Relaxed structures: Fm-3m Cu(110) on Pm-3m SrMg(110)

8 cells of Cu(110) on 3 of SrMg(110), with [001] along [1-11]; the film is strained by +1.4% and +1.4% in the plane and −0.8% along its normal. The learned potential PET-MAD placed the film on the substrate, for up to three pairs of terminations. DFT then relaxed up to 6 Å on each side of the interface, with the rest of the substrate held and the rest of the film rigid, and the same atoms of each slab alone.

The interface (Cu80Mg12Sr12), relaxed in r2SCAN+rVV10:
104
Lattice="4.1791 5.9101 0 -8.3582 5.9101 0 0 0 35.84" pbc="T T F"
Sr 0 2.946 6.959
Sr -4.179 8.857 6.959
Sr 0 8.857 6.959
Mg -6.269 5.902 7.164
Mg -2.09 5.902 7.164
Mg 2.089 5.902 7.164
Mg -2.087 2.956 9.858
Mg -6.266 8.866 9.858
Mg -2.087 8.866 9.858
Sr -8.358 5.909 9.965
Sr -4.179 5.909 9.965
Sr 0.001 5.909 9.965
Mg -6.141 5.854 12.709
Sr 0.001 8.64 12.706
Sr 0.018 3.158 12.887
Sr -4.185 8.932 12.908
Mg -2.442 5.886 13.012
Mg 2.364 6.008 13.384
Sr -7.496 6.522 15.803
Sr -4.406 4.628 15.882
Sr -0.335 6.012 15.854
Mg -1.767 2.528 16.197
Mg 2.48 3.963 16.199
Mg -3.307 8.171 16.265
Cu 0.469 3.173 17.791
Cu 2.592 6.159 17.837
Cu -5.609 7.666 17.856
Cu -3.679 10.425 17.892
Cu -1.676 4.561 17.975
Cu -3.55 6.22 18.037
Cu 0.571 7.763 17.977
Cu -1.571 9.011 18.001
Cu 0.558 0.948 18.998
Cu 2.575 3.931 19.038
Cu -5.753 5.41 18.994
Cu 0.522 5.394 19.021
Cu -1.52 2.404 19.105
Cu -1.49 6.84 19.11
Cu -3.699 3.966 19.156
Cu -3.632 8.352 19.185
Cu 0.54 3.173 20.32
Cu 2.632 6.122 20.335
Cu -5.745 7.608 20.336
Cu -1.549 4.644 20.399
Cu -3.646 6.135 20.437
Cu 0.55 7.609 20.403
Cu -1.554 9.092 20.421
Cu -3.647 10.581 20.351
Cu 0.534 0.967 21.572
Cu -1.54 2.43 21.602
Cu -3.634 3.908 21.636
Cu 2.626 3.914 21.575
Cu -5.743 5.402 21.588
Cu 0.552 5.382 21.579
Cu -1.549 6.868 21.622
Cu -3.653 8.358 21.633
Cu 0.544 3.176 22.843
Cu 2.631 6.127 22.845
Cu -5.738 7.607 22.847
Cu -1.541 4.654 22.871
Cu -3.644 6.129 22.884
Cu 0.542 7.601 22.872
Cu -1.552 9.091 22.878
Cu -3.641 10.572 22.852
Cu 0.54 0.959 24.122
Cu -1.55 2.437 24.122
Cu -3.639 3.914 24.122
Cu 2.629 3.914 24.122
Cu -5.729 5.392 24.122
Cu 0.54 5.392 24.122
Cu -1.55 6.869 24.122
Cu -3.639 8.347 24.122
Cu 0.54 3.175 25.348
Cu -1.549 4.652 25.348
Cu -3.639 6.13 25.348
Cu 2.63 6.13 25.348
Cu -5.728 7.607 25.348
Cu 0.54 7.607 25.348
Cu -1.549 9.085 25.348
Cu -3.639 10.562 25.348
Cu 0.543 0.957 26.569
Cu -1.547 2.434 26.569
Cu -3.636 3.912 26.569
Cu 2.632 3.912 26.569
Cu -5.726 5.389 26.569
Cu 0.543 5.389 26.569
Cu -1.547 6.867 26.569
Cu -3.636 8.344 26.569
Cu 0.541 3.17 27.863
Cu -1.548 4.648 27.863
Cu -3.638 6.125 27.863
Cu 2.631 6.125 27.863
Cu -5.727 7.603 27.863
Cu 0.541 7.603 27.863
Cu -1.548 9.08 27.863
Cu -3.638 10.558 27.863
Cu 0.54 0.953 28.972
Cu -1.55 2.431 28.972
Cu -3.639 3.908 28.972
Cu 2.629 3.908 28.972
Cu -5.729 5.386 28.972
Cu 0.54 5.386 28.972
Cu -1.55 6.863 28.972
Cu -3.639 8.341 28.972

The strained slab of Fm-3m Cu(110) alone (Cu80), relaxed in r2SCAN+rVV10:
80
Lattice="4.1791 5.9101 0 -8.3582 5.9101 0 0 0 24" pbc="T T F"
Cu 0.545 3.175 6.464
Cu -1.545 4.652 6.463
Cu -3.634 6.13 6.463
Cu 2.635 6.13 6.463
Cu -5.724 7.608 6.463
Cu 0.545 7.607 6.463
Cu -1.545 9.085 6.463
Cu -3.634 10.562 6.463
Cu 0.545 0.959 7.581
Cu -1.545 2.436 7.581
Cu -3.634 3.914 7.58
Cu 2.634 3.914 7.581
Cu -5.724 5.391 7.58
Cu 0.545 5.391 7.58
Cu -1.544 6.869 7.58
Cu -3.634 8.346 7.58
Cu 0.545 3.175 8.87
Cu -1.545 4.653 8.87
Cu -3.634 6.13 8.87
Cu 2.634 6.13 8.87
Cu -5.724 7.608 8.87
Cu 0.545 7.608 8.87
Cu -1.545 9.085 8.87
Cu -3.634 10.563 8.87
Cu 0.544 0.959 10.105
Cu -1.545 2.437 10.105
Cu -3.635 3.914 10.105
Cu 2.634 3.914 10.105
Cu -5.724 5.392 10.105
Cu 0.544 5.392 10.105
Cu -1.545 6.869 10.105
Cu -3.635 8.347 10.105
Cu 0.544 3.176 11.365
Cu -1.546 4.654 11.365
Cu -3.635 6.131 11.365
Cu 2.633 6.131 11.365
Cu -5.725 7.609 11.365
Cu 0.544 7.609 11.365
Cu -1.546 9.087 11.365
Cu -3.635 10.564 11.365
Cu 0.543 0.961 12.619
Cu -1.546 2.438 12.619
Cu -3.636 3.916 12.619
Cu 2.633 3.916 12.619
Cu -5.726 5.393 12.619
Cu 0.543 5.393 12.619
Cu -1.546 6.871 12.619
Cu -3.636 8.348 12.619
Cu 0.544 3.176 13.845
Cu -1.546 4.654 13.845
Cu -3.635 6.131 13.845
Cu 2.633 6.131 13.845
Cu -5.725 7.609 13.845
Cu 0.544 7.609 13.845
Cu -1.546 9.086 13.845
Cu -3.635 10.564 13.845
Cu 0.546 0.958 15.065
Cu -1.544 2.436 15.065
Cu -3.633 3.913 15.065
Cu 2.635 3.913 15.065
Cu -5.723 5.391 15.065
Cu 0.546 5.391 15.065
Cu -1.544 6.869 15.065
Cu -3.633 8.346 15.065
Cu 0.545 3.172 16.36
Cu -1.545 4.649 16.36
Cu -3.634 6.127 16.36
Cu 2.634 6.127 16.36
Cu -5.724 7.604 16.36
Cu 0.545 7.604 16.36
Cu -1.545 9.082 16.36
Cu -3.635 10.559 16.36
Cu 0.543 0.955 17.469
Cu -1.546 2.432 17.469
Cu -3.636 3.91 17.469
Cu 2.633 3.91 17.469
Cu -5.725 5.387 17.469
Cu 0.543 5.388 17.469
Cu -1.546 6.865 17.469
Cu -3.636 8.342 17.469
